Relaxed surfaces of SrPbB2O6 (R-3)

Miller indices refer to the conventional cell with roughly a = 5.0 Å, c = 16.7 Å. A slab's termination, or an adsorbate's site, needn't be the most stable one. Unless it was free, the lattice is the bulk crystal's, which may come from another functional.

A (10-14) slab (8 B, 24 O, 4 Pb and 4 Sr atoms), relaxed in r2SCAN+rVV10:
40
Lattice="5.0222 0 0 0 8.1445 0 0 0 26.5364" pbc="T T F"
O 0.955 4.123 7.936
O 4.68 7.983 8.107
O 1.526 1.192 8.52
B 0.113 0.993 8.559
Sr 2.484 7.019 8.626
O 3.773 4.791 8.675
B 0.131 4.786 8.816
Pb 2.548 3.023 8.85
O 4.404 1.987 9.243
O 0.734 5.569 9.775
O 1.994 3.125 10.911
O 3.288 7.15 11.01
Sr 4.949 1.941 11.728
B 2.518 4.134 11.704
Pb 0.001 6.045 11.736
O 1.136 7.887 11.723
O 3.888 4.212 11.794
B 2.507 7.896 11.867
O 1.715 4.918 12.483
O 3.103 0.624 12.745
O 4.431 6.374 13.791
O 0.797 2.08 14.053
O 3.645 2.786 14.743
B 0.004 7.246 14.67
Pb 2.51 0.953 14.8
B 5.016 2.865 14.833
Sr 2.584 5.057 14.808
O 1.375 7.256 14.813
O 4.246 7.992 15.527
O 0.517 3.874 15.626
O 1.777 1.429 16.761
O 3.129 5.011 17.294
B 2.381 2.212 17.72
Pb 4.986 3.975 17.686
O 3.761 2.207 17.861
Sr 0.027 8.124 17.91
O 0.985 5.806 18.016
B 2.398 6.005 17.977
O 2.853 7.16 18.429
O 1.556 2.875 18.601

A (10-14) slab (12 B, 36 O, 6 Pb and 6 Sr atoms), relaxed in r2SCAN+rVV10 with the first 20 atoms held:
60
Lattice="5.0222 0 0 0 8.1445 0 0 0 32.6441" pbc="T T F"
O 4.439 6.308 13.808
O 0.788 2.097 14.116
B 0 7.234 14.643
Pb 2.511 0.975 14.795
O 3.652 2.816 14.825
Sr 2.511 5.048 14.795
O 1.37 7.279 14.766
B 0 2.861 14.947
O 4.235 7.998 15.474
O 0.583 3.787 15.783
O 1.928 1.26 16.862
O 3.299 5.194 17.17
B 2.511 2.186 17.697
Sr 0 0 17.849
O 3.881 2.231 17.819
Pb 0 4.072 17.849
O 1.141 5.913 17.879
B 2.511 5.958 18.001
O 1.724 2.95 18.528
O 3.094 6.884 18.836
O 0.969 4.118 7.941
O 4.684 7.974 8.119
O 1.536 1.178 8.508
B 0.123 0.982 8.569
Sr 2.489 7.003 8.625
O 3.78 4.776 8.67
Pb 2.562 3.004 8.845
B 0.138 4.776 8.818
O 4.422 1.977 9.259
O 0.732 5.568 9.776
O 1.993 3.11 10.897
O 3.271 7.145 11.018
B 2.51 4.126 11.683
Pb 5.012 6.044 11.734
O 1.125 7.892 11.735
Sr 4.962 1.959 11.757
O 3.878 4.211 11.77
B 2.497 7.903 11.869
O 1.699 4.899 12.463
O 3.099 0.642 12.735
O 4.435 4.406 19.909
O 0.812 0.148 20.181
B 0.014 5.289 20.775
O 3.655 0.837 20.874
Sr 2.572 3.088 20.887
O 1.386 5.3 20.909
Pb 2.521 7.148 20.91
B 0.001 0.921 20.961
O 4.262 6.047 21.626
O 0.519 1.938 21.747
O 1.779 7.624 22.868
O 3.112 3.071 23.385
B 2.373 0.271 23.827
Pb 4.971 2.043 23.799
O 3.753 0.272 23.974
Sr 0.022 6.189 24.019
O 0.975 3.869 24.136
B 2.388 4.065 24.075
O 2.85 5.218 24.525
O 1.542 0.93 24.704
